Relaxed structures: Fm-3m Ni(111) on Pmmn TaNi3(001)

4 cells of Ni(111) on 1 of TaNi3(001), with [1-21] along [100]; the film is strained by +2.8% and −1.2% in the plane and −0.9% along its normal. The learned potential PET-MAD placed the film on the substrate, for up to three pairs of terminations. DFT then relaxed up to 6 Å on each side of the interface, with the rest of the substrate held and the rest of the film rigid, and the same atoms of each slab alone.

The interface (42 Ni and 6 Ta atoms), relaxed in r2SCAN+rVV10:
48
Lattice="4.1985 0 0 0 5.0429 0 0 0 38.4" pbc="T T F"
Ni 2.099 1.278 7.431
Ni 2.1 3.763 7.431
Ni 0.001 2.52 8.081
Ta 0.002 0 8.235
Ta 2.1 2.522 9.562
Ni 2.101 0.001 9.744
Ni 0.001 1.249 10.425
Ni 0.001 3.792 10.424
Ni 2.1 1.267 11.856
Ni 2.099 3.776 11.855
Ni 0 2.521 12.568
Ta 0 0 12.706
Ta 2.099 2.521 14.058
Ni 2.099 0 14.196
Ni 4.195 1.27 14.889
Ni 4.195 3.771 14.889
Ni 2.084 1.271 16.347
Ni 2.084 3.768 16.347
Ni 4.175 2.52 17.025
Ta 4.176 5.041 17.085
Ta 2.049 2.519 18.622
Ni 2.049 5.04 18.786
Ni 4.144 1.239 19.206
Ni 4.144 3.799 19.206
Ni 1.493 1.253 20.997
Ni 1.493 3.784 20.997
Ni 3.533 2.518 21.126
Ni 3.558 5.04 21.127
Ni 0.789 2.518 23.034
Ni 2.861 1.257 23.063
Ni 2.861 3.778 23.063
Ni 0.77 5.039 23.058
Ni 0.091 1.261 25.037
Ni 2.189 2.518 25.042
Ni 0.091 3.775 25.038
Ni 2.186 5.039 25.037
Ni 1.528 1.257 27.035
Ni 3.628 2.518 27.035
Ni 1.528 3.778 27.035
Ni 3.628 5.039 27.035
Ni 2.928 1.257 29.02
Ni 0.829 2.518 29.02
Ni 2.928 3.778 29.02
Ni 0.829 5.039 29.02
Ni 0.129 1.257 31.005
Ni 2.228 2.518 31.005
Ni 0.129 3.778 31.005
Ni 2.228 5.039 31.005

The slab of Pmmn TaNi3(001) alone (18 Ni and 6 Ta atoms), relaxed in r2SCAN+rVV10:
24
Lattice="4.1985 0 0 0 5.0429 0 0 0 25.6" pbc="T T F"
Ni 2.099 1.278 6.849
Ni 2.1 3.763 6.849
Ni 0.001 2.52 7.498
Ta 0.002 0 7.652
Ta 2.1 2.522 8.979
Ni 2.101 0.001 9.162
Ni 0.001 1.249 9.843
Ni 0.001 3.792 9.842
Ni 2.1 1.267 11.274
Ni 2.099 3.776 11.273
Ni 0 2.521 11.986
Ta 0 0 12.123
Ta 2.099 2.521 13.476
Ni 2.099 0 13.613
Ni 0 1.256 14.338
Ni 0 3.787 14.338
Ni 2.099 1.263 15.764
Ni 2.099 3.78 15.764
Ni 0 2.522 16.448
Ta 0 0 16.647
Ta 2.099 2.522 17.926
Ni 2.099 0 18.168
Ni 0 1.253 18.774
Ni 0 3.791 18.774

The strained slab of Fm-3m Ni(111) alone (24 Ni atoms), relaxed in r2SCAN+rVV10:
24
Lattice="4.1985 0 0 0 5.0429 0 0 0 23.04" pbc="T T F"
Ni 1.436 1.26 6.564
Ni 3.535 2.52 6.564
Ni 1.436 3.781 6.564
Ni 3.535 5.042 6.564
Ni 2.844 1.26 8.531
Ni 0.745 2.52 8.531
Ni 2.844 3.781 8.531
Ni 0.745 5.042 8.531
Ni 0.051 1.26 10.516
Ni 2.151 2.52 10.516
Ni 0.051 3.781 10.516
Ni 2.151 5.042 10.516
Ni 1.456 1.26 12.512
Ni 3.555 2.52 12.512
Ni 1.456 3.781 12.512
Ni 3.555 5.042 12.512
Ni 2.855 1.26 14.498
Ni 0.756 2.52 14.498
Ni 2.855 3.781 14.498
Ni 0.756 5.042 14.498
Ni 0.056 1.26 16.483
Ni 2.155 2.52 16.483
Ni 0.056 3.781 16.483
Ni 2.155 5.042 16.483
